Relaxed surfaces of CsNaSe2 (P63/mmc)

Miller indices refer to the conventional cell with roughly a = 4.9 Å, c = 13.4 Å. A slab's termination, or an adsorbate's site, needn't be the most stable one. Unless it was free, the lattice is the bulk crystal's, which may come from another functional.

A (10-10) slab (6 Cs, 6 Na and 12 Se atoms), relaxed in r2SCAN+rVV10:
24
Lattice="4.8506 0 0 0 13.7873 0 0 0 30.3826" pbc="T T F"
Na 2.425 3.447 8.723
Se 0 2.23 9.564
Se 0 4.663 9.564
Cs 2.425 7.06 10.876
Cs 2.425 13.621 10.876
Na 0 3.447 12.354
Se 0 9.142 12.475
Se 0 11.538 12.475
Se 2.425 2.24 13.652
Se 2.425 4.654 13.652
Na 2.425 10.34 13.905
Cs 0 0 15.191
Cs 0 6.894 15.191
Na 2.425 3.447 16.477
Se 2.425 9.134 16.731
Se 2.425 11.547 16.731
Se 0 2.249 17.908
Se 0 4.645 17.908
Na 0 10.34 18.028
Cs 2.425 0.166 19.507
Cs 2.425 6.727 19.507
Se 0 9.124 20.818
Se 0 11.557 20.818
Na 2.425 10.34 21.659

A (10-10) slab (6 Cs, 6 Na and 12 Se atoms), relaxed in r2SCAN+rVV10:
24
Lattice="4.8506 0 0 0 13.7873 0 0 0 28.9823" pbc="T T F"
Cs 0 10.049 7.418
Se 2.425 8.834 9.555
Se 2.425 11.24 9.57
Na 2.425 3.144 10.103
Se 0 1.932 10.944
Se 0 4.361 10.936
Na 0 10.037 11.134
Cs 2.425 6.648 12.315
Cs 2.425 13.432 12.321
Na 0 3.148 13.734
Se 0 8.837 13.872
Se 0 11.244 13.886
Se 2.425 1.943 15.111
Se 2.425 4.35 15.096
Na 2.425 10.042 15.248
Cs 0 6.538 16.662
Cs 0 13.542 16.667
Na 2.425 3.143 17.849
Se 2.425 8.825 18.038
Se 2.425 11.254 18.046
Na 0 10.038 18.88
Se 0 1.94 19.427
Se 0 4.347 19.412
Cs 2.425 3.155 21.564

A (21-30) slab (14 Cs, 14 Na and 28 Se atoms), relaxed in r2SCAN+rVV10:
56
Lattice="12.8336 0 0 0 13.7873 0 0 0 28.0235" pbc="T T F"
Se 5.577 2.239 8.688
Na 3.017 3.447 8.691
Se 5.577 4.655 8.688
Cs 8.187 7.048 8.988
Cs 8.187 13.633 8.988
Se 10.904 9.134 9.852
Se 10.904 11.547 9.852
Se 0.931 2.233 10.279
Na 11.21 3.447 10.311
Se 0.931 4.661 10.279
Cs 3.685 6.965 10.633
Cs 3.685 13.716 10.633
Na 0.363 10.34 10.915
Na 6.336 3.447 11.275
Se 6.432 9.138 11.384
Se 6.432 11.543 11.384
Se 9.097 2.237 11.788
Se 9.097 4.657 11.788
Na 9.146 10.34 11.974
Cs 11.877 6.918 12.412
Cs 11.877 13.763 12.412
Na 1.819 3.447 12.905
Se 1.925 9.134 13.008
Se 1.925 11.546 13.008
Se 4.52 2.241 13.383
Se 4.52 4.652 13.383
Na 4.719 10.34 13.517
Cs 7.333 0 14.012
Cs 7.333 6.894 14.012
Na 9.948 3.447 14.506
Se 10.147 9.135 14.64
Se 10.147 11.546 14.64
Se 12.742 2.241 15.016
Se 12.742 4.653 15.016
Na 0.015 10.34 15.119
Cs 2.79 0.024 15.612
Cs 2.79 6.869 15.612
Na 5.521 3.447 16.049
Se 5.57 9.131 16.236
Se 5.57 11.55 16.236
Se 8.235 2.244 16.64
Se 8.235 4.649 16.64
Na 8.331 10.34 16.749
Na 1.47 3.447 17.109
Cs 10.982 0.071 17.39
Cs 10.982 6.823 17.39
Se 0.902 9.126 17.744
Na 3.457 10.34 17.712
Se 0.902 11.554 17.744
Se 3.763 2.241 18.172
Se 3.763 4.653 18.172
Cs 6.48 0.154 19.036
Cs 6.48 6.739 19.036
Se 9.09 9.133 19.336
Na 11.65 10.34 19.333
Se 9.09 11.548 19.336

A (10-11) slab (12 Cs, 12 Na and 24 Se atoms), relaxed in r2SCAN+rVV10 with the first 18 atoms held:
48
Lattice="9.7013 0 0 2.4253 14.413 0 0 0 28.4352" pbc="T T F"
Cs 2.425 5.37 12.208
Cs 7.276 5.37 12.208
Na 4.851 1.665 12.543
Na 9.701 1.665 12.543
Se 2.425 0.108 13.533
Se 7.276 0.108 13.533
Se 2.425 2.405 14.233
Se 7.276 2.405 14.233
Se 4.851 7.111 14.203
Se 9.701 7.111 14.203
Cs 2.425 11.964 14.218
Cs 7.276 11.964 14.218
Se 4.851 9.407 14.902
Se 9.701 9.407 14.902
Na 2.425 7.851 15.892
Na 7.276 7.851 15.892
Cs 4.851 4.146 16.227
Cs 9.701 4.146 16.227
Cs 9.698 9.415 8.236
Na 2.43 2.754 9.017
Na 7.271 2.752 9.002
Se 4.836 1.281 9.457
Se 9.715 1.304 9.48
Cs 4.846 13.08 10.101
Se 4.856 3.586 10.215
Se 9.697 3.627 10.178
Cs 9.707 13.278 10.255
Se 2.422 8.342 10.378
Se 7.275 8.349 10.384
Se 2.273 10.708 10.749
Se 7.427 10.716 10.748
Na 4.847 9.005 11.825
Na 9.7 9.044 11.969
Na 7.277 0.472 16.466
Na 2.429 0.511 16.611
Se 2.274 13.213 17.688
Se 7.428 13.221 17.686
Se 4.854 1.174 18.057
Se 9.702 1.167 18.051
Se 2.42 5.93 18.221
Cs 9.696 10.651 18.181
Se 7.28 5.888 18.257
Cs 4.855 10.849 18.334
Se 2.44 8.234 18.978
Se 7.262 8.211 18.955
Na 4.846 6.762 19.418
Na 9.706 6.763 19.433
Cs 7.279 0.101 20.199

A (11-22) slab (10 Cs, 10 Na and 20 Se atoms), relaxed in r2SCAN+rVV10 with the first 14 atoms held:
40
Lattice="8.4015 0 0 0 14.6157 0 0 0 27.8193" pbc="T T F"
Se 5.601 2.774 12.02
Se 7.001 10.082 12.02
Cs 0 4.893 12.766
Cs 4.201 12.201 12.766
Se 2.801 7.012 13.511
Se 1.4 14.32 13.511
Na 7.001 0.837 13.91
Na 5.601 8.145 13.91
Se 1.4 1.969 14.308
Se 2.801 9.277 14.308
Cs 4.201 4.088 15.054
Cs 0 11.396 15.054
Se 7.001 6.207 15.799
Se 5.601 13.515 15.799
Cs 0.022 8.078 7.936
Se 3.373 8.85 8.055
Se 0.329 4.864 9.297
Se 1.514 2.772 9.525
Na 7.118 2.549 9.649
Se 2.306 10.305 9.679
Cs 3.777 5.609 9.965
Na 4.956 9.458 10.19
Cs 0.287 13.251 10.174
Se 5.606 0.521 11.135
Se 6.974 7.773 11.25
Na 2.911 1.699 11.81
Na 1.233 8.796 11.844
Na 1.233 7.493 15.975
Na 2.911 14.59 16.01
Se 6.974 8.517 16.569
Se 5.606 1.153 16.684
Cs 0.287 3.038 17.645
Na 4.956 6.831 17.629
Cs 3.777 10.681 17.854
Se 2.306 5.984 18.14
Na 7.118 13.74 18.17
Se 1.514 13.518 18.294
Se 0.329 11.425 18.523
Se 3.373 7.439 19.764
Cs 0.022 8.211 19.884

A (11-20) slab (10 Cs, 10 Na and 20 Se atoms), relaxed in r2SCAN+rVV10:
40
Lattice="8.4015 0 0 0 13.7873 0 0 0 26.0813" pbc="T T F"
Cs 0 0 7.878
Cs 0 6.894 7.878
Se 5.7 2.238 8.208
Se 5.7 4.655 8.208
Se 2.701 9.132 8.208
Se 2.701 11.549 8.208
Na 3.248 3.447 8.809
Na 5.154 10.34 8.809
Cs 4.201 0 10.558
Se 1.33 2.239 10.578
Na 6.927 3.447 10.614
Se 1.33 4.655 10.578
Cs 4.201 6.894 10.558
Se 7.072 9.132 10.578
Na 1.475 10.34 10.614
Se 7.072 11.549 10.578
Cs 0 0 13.041
Se 5.524 2.244 13.041
Na 2.74 3.447 13.041
Se 5.524 4.65 13.041
Cs 0 6.894 13.041
Se 2.877 9.138 13.041
Na 5.661 10.34 13.041
Se 2.877 11.543 13.041
Cs 4.201 0 15.523
Se 1.33 2.239 15.503
Na 6.927 3.447 15.467
Se 1.33 4.655 15.503
Cs 4.201 6.894 15.523
Se 7.072 9.132 15.503
Na 1.475 10.34 15.467
Se 7.072 11.549 15.503
Na 3.248 3.447 17.272
Na 5.154 10.34 17.272
Se 5.7 2.238 17.874
Se 5.7 4.655 17.874
Se 2.701 9.132 17.874
Se 2.701 11.549 17.874
Cs 0 0 18.204
Cs 0 6.894 18.204

A (21-30) slab (14 Cs, 14 Na and 28 Se atoms), relaxed in r2SCAN+rVV10 with the first 22 atoms held:
56
Lattice="12.8336 0 0 0 13.7873 0 0 0 27.4942" pbc="T T F"
Na 6.417 3.447 11.895
Se 6.417 9.14 11.895
Se 6.417 11.541 11.895
Se 9.167 2.246 12.424
Se 9.167 4.647 12.424
Na 9.167 10.34 12.424
Cs 11.917 0 12.953
Cs 11.917 6.894 12.953
Na 1.833 3.447 13.482
Se 1.833 9.14 13.482
Se 1.833 11.541 13.482
Se 4.583 2.246 14.012
Se 4.583 4.647 14.012
Na 4.583 10.34 14.012
Cs 7.333 0 14.541
Cs 7.333 6.894 14.541
Na 10.084 3.447 15.07
Se 10.084 9.14 15.07
Se 10.084 11.541 15.07
Se 0 2.246 15.599
Se 0 4.647 15.599
Na 0 10.34 15.599
Cs 12.44 10.328 7.356
Se 2.487 9.123 8.762
Se 2.482 11.55 8.758
Na 3.038 3.447 9.242
Se 5.609 2.246 9.315
Se 5.612 4.656 9.317
Cs 8.23 6.911 9.604
Cs 8.223 13.777 9.603
Na 4.743 10.344 9.874
Se 10.909 9.133 10.329
Se 10.898 11.541 10.317
Se 0.915 2.235 10.817
Se 0.916 4.657 10.817
Na 11.221 3.448 10.873
Na 0.821 10.341 10.932
Cs 3.606 0.021 11.279
Cs 3.6 6.875 11.284
Cs 2.811 6.914 16.216
Cs 2.817 13.768 16.21
Na 5.596 3.448 16.562
Na 8.029 10.342 16.621
Se 5.502 9.129 16.677
Se 5.501 11.551 16.678
Se 8.341 2.239 17.165
Se 8.353 4.647 17.177
Na 1.674 3.45 17.62
Cs 11.021 0.017 17.89
Cs 11.028 6.883 17.891
Se 0.808 9.139 18.179
Se 0.804 11.55 18.177
Na 3.379 10.341 18.252
Se 3.93 2.229 18.732
Se 3.934 4.657 18.736
Cs 6.811 3.434 20.138

A (0001) slab (4 Cs, 4 Na and 8 Se atoms), relaxed in r2SCAN+rVV10 with the first 6 atoms held:
16
Lattice="4.8506 0 0 0 8.4015 0 0 0 30.1673" pbc="T T F"
Se 0 2.801 12.837
Se 2.425 7.001 12.837
Cs 0 0 15.084
Cs 2.425 4.201 15.084
Se 2.425 1.4 17.33
Se 0 5.601 17.33
Cs 0 8.307 8.605
Se 0 2.709 10.433
Se 2.425 6.802 10.446
Na 0 5.454 11.594
Na 2.425 1.452 11.677
Na 0 2.749 18.49
Na 2.425 7.148 18.573
Se 2.425 1.492 19.735
Se 0 5.8 19.721
Cs 2.425 4.296 21.563

A (10-10) slab (10 Cs, 10 Na and 20 Se atoms), relaxed in r2SCAN+rVV10 with the first 14 atoms held:
40
Lattice="4.8506 0 0 0 13.7873 0 0 0 38.7841" pbc="T T F"
Na 2.425 3.447 16.592
Se 2.425 9.14 16.592
Se 2.425 11.541 16.592
Se 0 2.246 17.992
Se 0 4.647 17.992
Na 0 10.34 17.992
Cs 2.425 0 19.392
Cs 2.425 6.894 19.392
Na 0 3.447 20.792
Se 0 9.14 20.792
Se 0 11.541 20.792
Se 2.425 2.246 22.193
Se 2.425 4.647 22.193
Na 2.425 10.34 22.193
Na 2.425 3.447 8.778
Se 0 2.231 9.61
Se 0 4.663 9.61
Cs 2.425 7.045 10.904
Cs 2.425 13.636 10.904
Na 0 3.447 12.412
Se 0 9.143 12.418
Se 0 11.538 12.418
Se 2.425 2.241 13.723
Se 2.425 4.652 13.723
Na 2.425 10.34 13.81
Cs 0 6.901 15.184
Cs 0 13.78 15.184
Cs 0 0.007 23.6
Cs 0 6.886 23.6
Na 2.425 3.447 24.974
Se 2.425 9.135 25.061
Se 2.425 11.546 25.061
Se 0 2.249 26.366
Se 0 4.645 26.366
Na 0 10.34 26.372
Cs 2.425 0.151 27.881
Cs 2.425 6.742 27.881
Se 0 9.125 29.174
Se 0 11.556 29.174
Na 2.425 10.34 30.007
